Relaxed structures: amorphous Zn38In31W20Sn11 oxide

A learned potential made each cell by melting and quenching, and DFT then relaxed it at 0 K.

A cell of the glass, with its volume free (In12O65Sn4W8Zn15), relaxed in r2SCAN+rVV10:
104
Lattice="10.9596 0 0 0 10.9596 0 0 0 10.9596" pbc="T T T"
O 2.962 0.21 0.026
O 5.912 1.116 0.017
O 8.008 6.675 0.31
O 9.998 0.526 0.382
O 1.741 8.128 0.637
Sn 7.712 4.71 0.655
In 4.093 1.748 0.944
In 1.76 4.174 0.91
O 8.206 2.56 0.977
Zn 10.946 7.252 1.18
O 0.151 2.835 1.41
Zn 2.338 9.814 1.427
Zn 7.017 1.165 1.666
O 5.883 4.915 1.69
Sn 4.593 6.5 1.664
O 5.705 8.214 1.69
In 7.724 8.349 1.712
O 0.457 5.607 2.024
O 3.164 5.16 2.127
O 9.823 8.507 2.073
Zn 9.921 10.56 2.091
O 0.876 0.097 2.224
O 2.546 2.281 2.314
O 7.9 10.559 2.314
O 5.439 2.035 2.585
O 8.224 4.709 2.614
O 3.489 7.659 2.926
O 3.442 10.452 3.023
W 0.984 1.713 3.136
In 10.131 4.241 3.148
Zn 4.848 9.035 3.293
In 6.389 3.818 3.423
In 1.937 6.356 3.373
O 10.141 1.859 3.539
O 0.895 8.378 3.651
Zn 4.57 0.934 3.942
O 8.155 8.232 3.882
O 1.015 3.609 3.993
W 10.053 8.158 4.11
O 10.228 6.335 4.223
O 7.516 2.267 4.326
O 5.783 7.244 4.256
Zn 2.187 9.845 4.381
O 9.942 10.143 4.353
In 7.784 10.404 4.417
O 5.685 10.367 4.561
O 1.527 0.867 4.708
O 9.116 4.197 5.148
O 5.314 4.206 5.167
O 2.208 5.968 5.388
Zn 10.742 0.44 5.59
O 4.855 1.667 5.79
W 8.518 2.616 5.84
Zn 1.353 4.155 5.783
W 6.316 7.422 5.904
O 9.952 8.115 5.974
O 1.968 9.119 6.121
O 8.031 0.646 6.151
O 7.493 6.088 6.252
O 7.046 9.011 6.263
O 10.203 2.157 6.448
In 9.68 6.02 6.391
In 5.809 0.004 6.713
W 4.674 3.351 6.676
O 2.924 3.492 6.708
Sn 2.528 7.343 6.733
O 4.71 7.528 6.765
O 7.497 3.284 7.142
O 0.087 4.668 7.107
Zn 0.155 9.073 7.324
O 10.626 10.88 7.499
O 5.148 4.931 7.745
O 4.118 10.252 7.711
O 0.712 7.273 7.825
Zn 8.725 10.951 8.026
Zn 0.446 1.564 8.136
Zn 7.166 5.11 8.175
O 5.08 2.443 8.272
O 9.07 8.917 8.373
O 6.849 0.104 8.502
O 2.314 1.117 8.478
O 9.001 5.986 8.526
O 3.1 7.016 8.618
O 6.885 7.227 8.69
In 10.702 4.77 9.12
O 1.706 9.452 9.094
In 4.96 7.7 9.154
W 3.059 10.619 9.163
Zn 6.746 2.04 9.317
O 8.75 1.793 9.354
O 0.204 2.713 9.639
W 8.554 7.714 9.562
In 4.615 4.392 9.719
Sn 1.456 7.436 9.743
O 6.721 4.103 9.926
O 4.524 9.462 10.074
O 1.354 5.473 10.199
Zn 6.261 10.315 10.213
O 10.324 7.523 10.26
O 4.593 6.285 10.639
O 7.746 9.075 10.598
O 3.322 3.277 10.753
O 9.502 4.269 10.765
W 9.739 2.217 10.86

A cell of the glass, with its volume free (In12O61Sn4W7Zn14), relaxed in r2SCAN+rVV10:
98
Lattice="10.6931 0 0 0 10.6931 0 0 0 10.6931" pbc="T T T"
O 0.089 7.475 0.058
O 8.239 6.574 0.156
O 9.666 9.739 0.329
W 1.133 5.838 0.394
O 5.271 6.794 0.448
O 10.365 1.524 0.505
Zn 4.314 5.195 0.468
Zn 1.651 0.892 0.702
O 1.798 9.633 0.658
W 8.986 8.149 0.803
O 7.596 3.706 0.976
O 2.462 4.697 1.014
O 4.901 9.577 1.025
O 10.497 5.182 1.343
O 7.404 0.968 1.407
W 6.473 2.54 1.735
Zn 8.558 5.166 1.674
O 7.584 8.939 1.692
O 1.966 7.066 1.819
O 5.125 4.068 1.868
Zn 9.164 0.285 2.018
In 5.832 7.911 2.1
O 1.789 1.997 2.242
O 9.793 7.759 2.425
O 4.84 1.662 2.497
Sn 1.174 8.834 2.463
Zn 4.171 10.616 2.51
In 3.304 3.277 2.664
O 7.045 6.264 2.743
O 0.041 10.405 3.07
O 6.973 3.03 3.477
O 2.687 9.947 3.459
Zn 2.147 6.23 3.591
O 9.1 4.783 3.691
O 8.293 0.362 3.814
In 5.874 4.875 3.856
O 3.744 5.183 3.861
In 1.325 1.215 4.069
O 5.718 8.742 4.054
In 8.459 6.865 4.19
O 1.183 4.643 4.347
O 1.247 7.806 4.279
O 2.927 2.508 4.741
O 10.175 2.478 4.76
Sn 7.024 9.994 5.038
Zn 9.852 10.155 4.98
In 8.005 2.015 5.127
W 10.28 4.337 5.064
O 8.571 8.652 5.135
O 6.114 1.045 5.396
O 6.758 6.007 5.462
O 9.842 6.181 5.546
In 2.406 9.022 5.473
Zn 3.224 4.287 5.588
Zn 4.413 1.732 5.752
O 5.258 3.91 5.77
Zn 5.71 7.523 5.751
O 0.938 10.663 5.75
O 8.012 3.79 6.231
O 3.575 10.618 6.27
O 8.554 0.272 6.372
O 3.971 7.892 6.368
Zn 10.61 7.263 6.79
O 10.585 4.276 6.891
O 6.407 9.141 6.866
W 6.516 4.515 7.089
O 2.622 5.105 7.162
O 1.624 7.882 7.344
In 1.817 0.701 7.59
O 3.53 2.171 7.62
Sn 4.597 9.709 7.725
O 5.291 5.862 7.844
Sn 3.331 6.764 7.982
In 8.459 9.675 7.992
Zn 1.48 3.966 8.132
O 6.052 3.184 8.166
O 7.723 5.607 8.178
O 9.75 8.101 8.244
Zn 9.493 4.955 8.481
O 0.822 2.251 8.589
O 10.649 10.689 8.595
O 2.725 9.887 8.766
O 5.313 0.479 8.877
O 4.694 8.14 8.958
O 8.25 0.708 9.335
W 4.373 2.344 9.3
O 9.195 3.213 9.268
In 0.851 8.808 9.26
O 0.584 5.166 9.443
In 6.527 6.933 9.413
W 9.868 1.595 9.481
O 4.047 4.079 9.601
O 7.435 8.823 9.712
O 2.519 6.962 9.867
O 3.042 1.644 10.249
In 6.503 10.55 10.522
Zn 3.516 8.679 10.565
O 5.664 2.144 10.679

A cell of the glass, with its volume free (In12O64Sn4W8Zn14), relaxed in r2SCAN+rVV10:
102
Lattice="11.0806 0 0 0 11.0806 0 0 0 11.0806" pbc="T T T"
Zn 4.962 5.07 0.118
O 10.844 9.478 0.071
Sn 6.764 2.332 0.223
In 9.475 4.5 0.264
O 8.147 0.876 0.566
O 7.954 8.791 0.565
O 5.123 1.221 0.822
O 0.446 4.513 0.848
O 2.897 5.41 0.783
O 0.883 7.123 0.93
O 9.181 6.382 1.199
In 4.319 10.387 1.158
O 0.039 0.92 1.315
O 5.533 6.423 1.298
O 2.3 2.273 1.362
O 5.816 3.704 1.371
O 3.207 8.661 1.39
Zn 7.376 7.03 1.539
Zn 4.299 2.549 1.911
Zn 3.706 6.875 1.861
In 7.553 10.467 1.861
O 8.714 3.335 2.013
In 1.911 4.213 2.398
Zn 10.855 6.479 2.467
W 1.284 1.04 2.576
O 2.694 11.001 2.589
O 5.714 10.014 2.716
Zn 5.655 5.162 3.044
O 0.823 8.808 3.09
O 9.06 10.012 3.184
O 7.221 1.084 3.298
O 3.833 3.856 3.254
Zn 2.687 8.912 3.416
O 6.872 6.817 3.461
O 1.186 2.48 3.741
O 0.823 5.375 3.695
Zn 5.607 8.276 3.749
W 8.329 3.279 3.766
O 3.862 7.41 3.792
O 0.305 0.087 3.89
O 9.844 7.477 3.879
W 10.425 9.197 4.024
O 6.577 3.556 4.142
O 9.055 4.773 4.389
W 6.227 0.359 4.635
O 4.629 1.189 4.619
O 9.284 2.059 4.653
Zn 8.294 6.544 4.69
O 4.946 5.432 5.113
O 6.376 9.65 5.073
In 4.437 3.304 5.206
O 2.817 9.739 5.175
In 0.016 1.477 5.444
In 0.838 5.065 5.744
O 10.509 9.458 5.776
O 2.083 6.899 6.003
O 7.011 1.012 6.053
W 3.862 6.52 6.083
O 1.869 1.053 6.347
O 2.727 4.174 6.305
O 8.289 7.598 6.257
O 4.702 8.069 6.369
W 2.512 10.513 6.714
O 0.026 3.236 6.795
In 6.619 8.537 6.908
O 5.169 3.167 7.133
O 10.855 6.189 7.071
O 10.324 0.681 7.245
O 8.082 5.044 7.552
O 4.046 10.764 7.55
O 4.052 5.916 7.746
O 1.398 9.519 7.749
Zn 10.242 9.905 7.789
Sn 9.061 6.672 7.895
Zn 0.923 7.544 7.884
Zn 7.539 0.7 8.011
O 8.554 2.363 8.039
O 6.487 10.164 8.099
W 10.344 2.392 8.249
Sn 3.578 3.868 8.254
In 6.8 3.778 8.455
O 10.132 8.19 8.691
O 7.337 7.588 8.839
O 3.169 2.078 9.103
O 8.771 10.574 9.221
In 4.595 0.506 9.413
O 6.345 1.693 9.388
O 2.006 4.67 9.363
O 0.213 1.266 9.535
O 10.31 3.571 9.553
O 5.056 4.246 9.573
O 1.881 7.343 9.671
Sn 7.245 9.325 9.807
O 10.616 5.988 10.008
O 7.758 3.834 10.441
Zn 1.944 1.578 10.505
W 1.276 5.786 10.62
O 5.541 9.99 10.563
O 2.824 10.831 10.65
In 9.966 0.194 10.781
Zn 9.943 7.788 11.02
In 1.739 9 11.039

A cell of the glass, with its volume free (In12O64Sn5W7Zn15), relaxed in r2SCAN+rVV10:
103
Lattice="11.0371 0 0 0 11.0371 0 0 0 11.0371" pbc="T T T"
O 2.237 8.982 0.018
Zn 3.561 0.099 0.101
O 9.54 3.613 0.202
O 7.044 10.483 0.227
O 5.253 6.771 0.343
W 7.263 6.707 0.559
O 1.471 2.607 0.741
O 6.875 4.932 0.675
Zn 9.055 10.737 0.656
O 0.79 5.351 0.807
O 4.479 9.439 0.799
O 9.064 6.357 0.872
O 3.378 4.637 1.071
O 4.986 2.638 1.504
O 10.843 8.13 1.673
O 2.725 0.239 1.779
O 3.1 7.326 1.766
O 7.062 7.92 1.908
O 10.684 0.161 1.968
Zn 8.999 3.686 1.999
In 6.179 9.937 1.972
Sn 2.935 9.3 2.203
In 1.311 1.603 2.639
O 7.688 2.336 2.651
Zn 10.227 6.586 2.735
O 8.414 10.153 2.722
In 2.566 5.498 2.818
W 5.85 2.6 3.042
Sn 10.703 9.52 3.067
O 5.938 0.596 3.202
O 10.411 2.533 3.161
O 9.135 5.041 3.443
O 4.611 9.289 3.449
In 9.043 0.977 3.529
O 6.155 4.309 3.507
O 1.988 3.507 3.559
O 1.576 9.22 3.617
O 0.767 5.979 3.792
Zn 7.881 8.564 3.813
O 9.749 8.101 4.177
Zn 4.82 7.52 4.339
In 10.893 4.173 4.422
O 2.446 0.747 4.543
O 4.689 2.346 4.488
Zn 7.474 5.366 4.463
O 3.405 6.336 4.55
O 6.7 7.245 4.523
In 4.435 0.084 4.609
O 10.601 10.775 4.814
In 2.752 2.755 5.394
Zn 1.772 10.035 5.475
O 8.57 1.311 5.608
O 7.896 9.651 5.698
O 0.539 2.672 5.768
In 1.642 6.461 5.775
O 3.71 9.376 5.956
O 5.831 0.288 6.149
In 10.052 8.971 6.182
O 0.963 8.389 6.259
O 10.944 5.283 6.371
O 7.742 5.475 6.402
Zn 7.331 7.492 6.371
Sn 10.554 1.136 6.45
W 7.488 0.124 6.743
O 2.446 4.414 6.701
O 1.309 0.253 7.072
O 5.643 7.889 7.101
O 3.412 1.823 7.262
Zn 9.525 5.962 7.422
O 3.061 6.926 7.429
O 8.9 7.807 7.453
W 4.011 8.407 7.512
O 9.602 10.689 7.457
Zn 0.638 3.822 7.573
O 7.464 1.59 7.936
Zn 6.904 5.11 8.028
Zn 3.665 4.714 8.089
O 10.384 2.245 8.157
O 2.922 9.815 8.311
W 2.701 0.588 8.36
O 7.123 10.157 8.369
O 8.763 4.886 8.928
O 5.327 5.008 8.92
Zn 8.557 8.836 9.091
Zn 10.456 0.416 9.289
In 8.66 2.854 9.429
O 10.642 6.919 9.449
O 4.464 8.331 9.377
O 4.396 0.616 9.528
O 0.749 4.288 9.491
O 1.484 0.935 9.612
Sn 6.652 0.641 9.737
O 3.262 3.564 9.756
O 7.448 7.43 9.986
O 8.795 0.963 10.211
O 6.597 2.564 10.199
O 2.742 6.334 10.168
O 9.965 9.695 10.187
Sn 10.198 5.309 10.47
In 0.339 8.296 10.733
In 5.198 3.978 10.788
W 3.717 7.597 10.905
W 1.958 4.098 10.983

A cell of the glass, with its volume free (In12O65Sn4W8Zn15), relaxed in r2SCAN+rVV10:
104
Lattice="11.0654 0 0 0 11.0654 0 0 0 11.0654" pbc="T T T"
O 3.036 1.496 0.084
O 9.372 3.41 0.069
O 10.643 1.03 0.209
Zn 9.375 10.395 0.159
In 4.244 10.402 0.345
Zn 7.771 2.367 0.433
O 5.675 5.917 0.431
Zn 1.163 8.104 0.367
O 2.235 9.933 0.554
In 6.839 7.69 0.895
O 10.778 9.274 0.974
Zn 4.87 2.049 1.095
O 11.049 6.505 1.081
O 0.884 3.564 1.469
O 8.074 9.281 1.522
O 2.753 6.858 1.657
Zn 7.29 0.018 1.837
O 5.34 0.304 1.812
Zn 2.203 2.212 1.853
In 10.33 2.312 1.927
O 8.372 6.15 1.927
In 9.674 7.87 2.058
Zn 0.896 10.324 2.098
O 8.283 1.931 2.281
In 1.372 5.358 2.269
O 3.884 2.709 2.548
O 0.946 1.022 2.704
O 6.103 7.379 2.877
In 4.313 6.354 3
O 5.677 4.689 3.264
O 1.124 8.878 3.431
O 2.976 4.843 3.609
Sn 7.277 5.84 3.596
O 3.514 10.462 3.812
O 9.898 10.789 3.767
O 0.03 5.714 3.888
O 7.207 10.975 3.88
Zn 7.622 2.478 3.994
O 10.531 2.866 4.028
O 8.97 8.205 4.019
Zn 5.256 0.283 4.165
O 8.488 4.323 4.194
W 4.24 3.438 4.277
O 5.712 2.259 4.41
Zn 0.188 1.073 4.499
O 3.526 7.646 4.463
W 2.556 9.118 4.484
W 8.57 9.903 4.561
W 10.3 4.509 4.931
O 3.048 2.432 5.113
O 6.751 9.042 5.3
O 7.117 6.443 5.497
O 8.49 1.755 5.683
O 4.616 4.612 5.686
O 4.844 10.966 6.138
O 0.478 3.842 6.171
O 2.013 9.384 6.157
O 0.607 0.85 6.269
O 9.646 5.53 6.27
O 9.049 10.033 6.278
W 6.601 7.838 6.578
Zn 1.846 2.274 6.651
O 4.905 7.267 6.747
O 7.232 3.809 6.969
W 7.938 2.222 7.295
O 2.219 6.359 7.253
Sn 3.985 5.348 7.391
In 10.594 10.774 7.625
O 6.47 1.172 7.781
O 2.607 3.832 7.758
Zn 8.435 5.216 7.808
O 7.959 7.225 7.785
W 4.694 0.051 7.9
In 0.705 5.004 7.942
O 6.362 9.295 7.94
In 2.048 8.288 7.979
O 3.468 1.316 8.091
O 0.031 8.757 8.062
O 9.305 3.383 8.203
O 9.046 1.062 8.441
O 3.687 9.582 8.381
O 5.168 3.983 8.494
O 0.736 0.925 8.948
O 10.237 6.031 9.006
Sn 9.468 7.919 8.95
O 4.801 6.344 9.079
Zn 5.172 8.33 9.11
O 9.067 9.801 9.331
Zn 7.354 10.798 9.28
Sn 10.352 2.279 9.622
In 2.735 2.933 9.646
O 0.731 3.673 9.609
O 7.454 5.008 9.677
O 5.363 11.053 9.717
O 2.039 7.453 9.888
W 5.743 4.625 10.103
Zn 1.377 0.273 10.627
O 3.742 4.446 10.692
O 8.616 7.359 10.699
In 3.626 6.594 10.875
O 7.813 0.528 11.017
O 6.044 3.056 11.049
In 9.502 5.469 11.035
O 5.02 8.463 11.053

A cell of the glass, with its volume free (In12O64Sn4W8Zn14), relaxed in r2SCAN+rVV10:
102
Lattice="11.0028 0 0 0 11.0028 0 0 0 11.0028" pbc="T T T"
W 7.488 4.103 0.006
Zn 9.213 9.471 0.167
O 2.24 7.257 0.261
O 2.614 1.4 0.369
O 7.551 8.587 0.484
In 10.655 3.583 0.577
O 6.73 2.431 0.802
Zn 4.032 7.355 1.219
O 1.561 4.298 1.317
Zn 7.125 6.864 1.306
Zn 0.607 7.763 1.291
O 3.648 9.502 1.454
O 6.548 4.928 1.626
Zn 6.119 9.565 1.571
O 0.895 9.826 1.575
O 8.953 3.773 1.734
O 0.167 1.81 1.756
O 9.298 10.367 1.94
In 2.272 2.386 2.196
O 4.4 2.763 2.227
O 5.494 0.285 2.342
W 6.227 1.901 2.458
O 5.61 7.854 2.457
W 2.346 9.921 2.631
O 3.382 6.172 2.768
O 7.879 1.257 2.949
In 4.841 4.692 2.915
O 0.13 6.815 2.851
Zn 7.895 4.704 3.239
In 1.462 5.357 3.153
O 8.008 6.736 3.157
O 2.555 0.548 3.282
In 10.052 2.6 3.392
W 8.876 10.513 3.629
O 1.175 3.377 3.842
O 7.324 9.581 3.849
O 6.382 3.182 3.868
O 2.297 8.668 3.863
O 9.51 4.422 4.304
In 9.687 7.183 4.272
Sn 6.467 7.581 4.281
O 9.967 9.252 4.296
Zn 3.486 7.191 4.55
O 9.791 0.895 4.622
O 5.738 5.649 4.578
O 3.963 3.785 4.821
O 2.168 5.841 5.293
O 4.889 8.219 5.325
O 7.353 0.93 5.55
In 2.11 3.515 5.714
O 2.154 1.423 5.779
O 7.891 7.433 5.769
W 5.507 3.941 5.964
O 10.627 6.65 6.02
Zn 9.805 4.591 6.139
O 7.261 4.294 6.286
O 2.221 8.098 6.601
W 8.696 1.028 6.655
O 5.342 2.306 6.663
O 9.772 2.538 6.834
W 1.295 6.617 6.843
O 0.715 4.395 6.929
O 9.209 10.283 6.879
Zn 7.878 8.859 7.043
Zn 4.522 8.706 7.116
Zn 7.623 5.987 7.175
W 2.276 0.546 7.328
O 4.682 4.897 7.256
O 3.868 10.638 7.269
O 0.773 10.632 7.395
O 6.278 9.581 7.908
In 5.745 0.661 8.007
O 9.275 5.332 8.01
O 7.768 1.248 8.168
O 2.359 1.963 8.387
O 2.063 6.051 8.375
O 6.39 6.769 8.374
O 0.22 7.768 8.363
Zn 10.384 9.607 8.394
In 10.542 3.585 8.573
O 4.05 7.8 8.768
O 8.515 8.236 8.864
Sn 4.786 5.842 9.168
In 2.092 8.221 9.388
Sn 9.729 6.681 9.528
O 4.834 1.45 9.626
Sn 6.5 8.383 9.683
O 2.179 10.285 9.652
O 6.222 4.297 9.782
Zn 3.45 2.731 9.915
O 0.394 2.455 10.003
O 10.106 10.637 9.981
O 8.786 3.297 10.081
O 3.546 4.603 10.107
O 10.99 5.161 10.11
Zn 1.881 5.387 10.637
O 5.631 9.912 10.635
In 3.905 10.916 10.676
In 0.679 0.57 10.845
O 8.246 5.815 10.819
O 5.405 6.93 10.843
O 10.33 7.886 10.968
